Relaxed structures from a DFT study of these cases:
- Mo in place of one Ti atom 1.0 Å below the Si-terminated C54-TiSi2(111) surface; axes a < b < c
- Mo in place of one Ti atom 1.8 Å below the Si-terminated C54-TiSi2(111) surface; axes a < b < c
- Mo in place of one Ti atom 4.7 Å below the Si-terminated C54-TiSi2(111) surface; axes a < b < c

They can include metastable forms, forms that only their symmetry keeps from distorting, and reference structures, such as a clean host or a free molecule. Many lattices were held, and may come from another functional. Learned potentials proposed many of the starting structures, and made any amorphous part.

A slab (1 Mo, 36 Si and 17 Ti atoms), relaxed in rev-vdW-DF2 with the first 15 atoms held:
54
Lattice="7.6399 0 0 -3.5942 8.9087 0 0 0 24.4" pbc="T T F"
Si 1.923 2.756 5.5
Si -1.822 5.725 5.5
Si 2.073 8.695 5.5
Si 4.988 2.775 6.434
Si 1.243 5.744 6.434
Si -2.502 8.714 6.434
Ti 3.425 0.784 6.756
Ti -0.319 3.754 6.756
Ti 3.576 6.724 6.756
Ti 6.49 0.804 7.689
Ti 2.746 3.773 7.689
Ti -0.999 6.743 7.689
Si 1.183 1.783 8.011
Si 5.079 4.752 8.011
Si 1.334 7.722 8.011
Si 4.26 1.829 8.927
Si 0.516 4.799 8.927
Si 4.409 7.77 8.93
Si -1.1 2.858 9.215
Si 2.793 5.826 9.213
Si -0.955 8.796 9.213
Si 1.95 2.857 10.139
Si -1.797 5.824 10.144
Si 2.096 8.796 10.135
Ti 0.393 0.87 10.507
Ti 4.284 3.833 10.508
Ti 0.54 6.802 10.514
Ti 3.441 0.904 11.414
Ti -0.308 3.889 11.423
Ti 3.588 6.832 11.421
Si 5.782 1.846 11.708
Si 2.038 4.809 11.724
Si -1.713 7.788 11.726
Si 1.25 1.94 12.688
Si 5.129 4.882 12.708
Si 1.388 7.86 12.706
Si 3.654 8.888 12.934
Si 3.519 2.916 12.999
Si -0.239 5.91 13.01
Si -1.019 2.933 13.736
Si 2.849 5.93 13.745
Si 2.669 0 13.762
Ti 5.017 0.975 14.342
Ti 1.281 3.973 14.372
Ti -2.468 6.894 14.366
Mo 0.495 0.995 15.009
Ti 4.395 3.935 15.152
Ti 0.62 6.996 15.156
Si 2.763 2.088 15.488
Si -0.927 5.052 15.513
Si 2.95 8.083 15.543
Si -1.063 2.679 16.087
Si 2.842 5.744 16.095
Si -1.068 8.641 16.122

A slab (1 Mo, 36 Si and 17 Ti atoms), relaxed in rev-vdW-DF2 with the first 15 atoms held:
54
Lattice="7.6399 0 0 -3.5942 8.9087 0 0 0 24.4" pbc="T T F"
Si 1.923 2.756 5.5
Si -1.822 5.725 5.5
Si 2.073 8.695 5.5
Si 4.988 2.775 6.434
Si 1.243 5.744 6.434
Si -2.502 8.714 6.434
Ti 3.425 0.784 6.756
Ti -0.319 3.754 6.756
Ti 3.576 6.724 6.756
Ti 6.49 0.804 7.689
Ti 2.746 3.773 7.689
Ti -0.999 6.743 7.689
Si 1.183 1.783 8.011
Si 5.079 4.752 8.011
Si 1.334 7.722 8.011
Si 4.258 1.827 8.924
Si 0.512 4.799 8.925
Si 4.408 7.77 8.929
Si -1.103 2.862 9.208
Si 2.787 5.831 9.212
Si -0.958 8.8 9.207
Si 1.944 2.855 10.141
Si -1.801 5.826 10.145
Si 2.096 8.799 10.148
Ti 0.391 0.866 10.501
Ti 4.282 3.828 10.504
Ti 0.533 6.803 10.501
Ti 3.436 0.911 11.415
Ti -0.307 3.872 11.421
Ti 3.587 6.85 11.424
Si 5.784 1.847 11.714
Si 2.032 4.816 11.71
Si -1.702 7.791 11.728
Si 1.235 1.906 12.708
Si 5.131 4.879 12.701
Si 1.406 7.826 12.694
Si 3.519 2.939 12.962
Si -0.244 5.901 12.988
Si 3.673 8.874 12.987
Si 2.819 5.935 13.739
Si 2.696 0 13.796
Si -1.037 2.96 13.775
Mo 5.014 0.983 14.182
Ti -2.486 6.909 14.342
Ti 1.296 3.941 14.362
Ti 4.357 3.979 15.116
Ti 0.602 6.949 15.134
Ti 0.488 1.012 15.152
Si 2.862 1.992 15.463
Si -0.967 5.01 15.455
Si 2.884 8.104 15.503
Si 6.415 2.618 16.148
Si 2.771 5.733 16.087
Si -1.127 8.541 16.165

A slab (1 Mo, 36 Si and 17 Ti atoms), relaxed in rev-vdW-DF2 with the first 15 atoms held:
54
Lattice="7.6399 0 0 -3.5942 8.9087 0 0 0 24.4" pbc="T T F"
Si 1.923 2.756 5.5
Si -1.822 5.725 5.5
Si 2.073 8.695 5.5
Si 4.988 2.775 6.434
Si 1.243 5.744 6.434
Si -2.502 8.714 6.434
Ti 3.425 0.784 6.756
Ti -0.319 3.754 6.756
Ti 3.576 6.724 6.756
Ti 6.49 0.804 7.689
Ti 2.746 3.773 7.689
Ti -0.999 6.743 7.689
Si 1.183 1.783 8.011
Si 5.079 4.752 8.011
Si 1.334 7.722 8.011
Si 4.265 1.839 8.915
Si 0.509 4.804 8.918
Si 4.413 7.766 8.928
Si -1.106 2.858 9.209
Si 2.787 5.831 9.205
Si -0.96 8.823 9.189
Si 1.948 2.854 10.144
Si -1.794 5.835 10.132
Si 2.092 8.792 10.127
Ti 0.375 0.863 10.494
Ti 4.281 3.839 10.495
Ti 0.542 6.8 10.504
Mo 3.437 0.91 11.406
Ti -0.307 3.871 11.411
Ti 3.584 6.858 11.407
Si 5.795 1.819 11.708
Si 2.044 4.809 11.713
Si -1.698 7.764 11.737
Si 1.226 1.909 12.688
Si 5.142 4.877 12.688
Si 1.391 7.854 12.689
Si 3.495 2.955 12.961
Si -0.232 5.909 12.969
Si 3.663 8.873 12.984
Si -1.063 2.96 13.735
Si 2.848 5.925 13.744
Si -0.888 8.901 13.753
Ti 5.036 0.965 14.345
Ti 1.284 3.935 14.321
Ti -2.456 6.922 14.314
Ti 0.499 1.023 15.123
Ti 4.392 3.995 15.113
Ti 0.646 6.984 15.114
Si 2.818 2.09 15.444
Si -0.937 5.096 15.492
Si 2.967 8.044 15.501
Si -1.1 2.75 16.09
Si 2.768 5.693 16.1
Si -0.986 8.656 16.114
